Relaxed surfaces of SiTe6Cd3Li2 (P1)

Miller indices refer to the conventional cell with roughly a = 8.0 Å, b = 8.0 Å, c = 8.0 Å, alpha = 60.0°, beta = 60.0°, gamma = 60.0°. A slab's termination, or an adsorbate's site, needn't be the most stable one. Unless it was free, the lattice is the bulk crystal's, which may come from another functional.

A (010) slab (6 Cd, 4 Li, 2 Si and 12 Te atoms), relaxed in r2SCAN with the first 9 atoms held:
24
Lattice="8.0255 0 0 3.9516 7.0359 0 0 0 25.0969" pbc="T T F"
Te 3.975 1.984 10.673
Li 5.51 4.216 11.284
Te 4.109 6.793 11.292
Cd 9.298 6.553 11.356
Te 2.139 3.402 13.741
Cd 1.283 0.656 13.784
Te 6.133 3.22 13.766
Te 8.037 6.757 13.969
Si 8.105 4.367 14.764
Te 2.157 1.005 7.091
Te 6.21 1.046 7.243
Te 4.27 4.367 7.198
Cd 9.98 5.465 8.143
Si 4.117 2.073 8.174
Li 6.027 5.847 8.643
Cd 8.356 1.666 9.14
Te 8.058 4.438 9.852
Li 5.777 1.247 15.509
Cd 4.235 3.993 15.756
Te 3.953 6.797 16.225
Cd 1.69 1.859 17.121
Te 8.043 4.17 17.277
Li 9.391 6.542 17.601
Te 4.306 2.077 17.844

A (001) slab (6 Cd, 4 Li, 2 Si and 12 Te atoms), relaxed in r2SCAN with the first 10 atoms held:
24
Lattice="8.0111 0 0 -3.9483 7.0378 0 0 0 25.2058" pbc="T T F"
Te 0.084 4.674 10.549
Cd 2.873 0.211 11.096
Cd 2.942 4.543 11.239
Te 0.018 0.141 11.455
Te 4.176 0.304 13.751
Li 0 1.921 13.785
Te -1.894 3.952 13.768
Te 2.066 3.726 13.89
Li 2.789 6.326 13.971
Si 4.195 2.667 14.629
Te 1.561 6.545 7.098
Te 0.453 2.587 7.161
Te -2.378 5.66 7.466
Li 2.828 1.022 7.677
Li 3.229 4.289 7.749
Si -0.105 4.885 8.027
Cd 6.813 1.198 9.043
Te 4.133 2.409 9.823
Cd -1.386 6.182 15.765
Te -0.024 0.274 16.21
Cd -1.113 2.87 16.744
Cd 2.478 4.964 16.748
Te 4.068 2.578 17.16
Te -0.003 5.079 17.968

A (112) slab (9 Cd, 6 Li, 3 Si and 18 Te atoms), relaxed in r2SCAN with the first 16 atoms held:
36
Lattice="8.1262 0 0 0.2 11.3449 0 0 0 27.0363" pbc="T T F"
Li 5.669 2.248 11.203
Li 2.752 2.182 11.477
Te 0.139 1.585 11.801
Te 4.174 7.125 11.821
Te 4.191 2.912 13.718
Te 6.556 9.963 13.734
Te 2.56 10.089 13.664
Si 0.286 0.076 13.776
Te 0.215 5.846 13.837
Cd 5.49 5.451 13.853
Cd 4.383 0.333 15.01
Cd 1.703 3.65 14.954
Li 1.748 7.933 15.215
Li 6.957 7.867 15.489
Te 0.053 1.465 15.834
Te 4.344 7.27 15.813
Te 4.425 7.19 7.614
Li 7.023 6.708 8.106
Li 3.076 9.258 8.537
Te 2.395 4.225 9.636
Te 6.501 4.446 9.655
Si 4.363 5.778 9.665
Te 4.131 0.072 9.797
Te 0.273 8.557 9.789
Cd 1.851 10.642 10.842
Cd 5.857 9.304 10.937
Cd 0.581 5.921 10.992
Cd 1.865 10.921 17.234
Te 0.182 8.704 17.705
Te 4.235 0.327 17.787
Te 2.453 4.178 17.782
Te 6.337 4.258 17.849
Si 4.396 5.794 17.915
Cd 0.349 5.945 18.02
Cd 5.425 9.101 18.141
Te 4.227 7.307 19.865
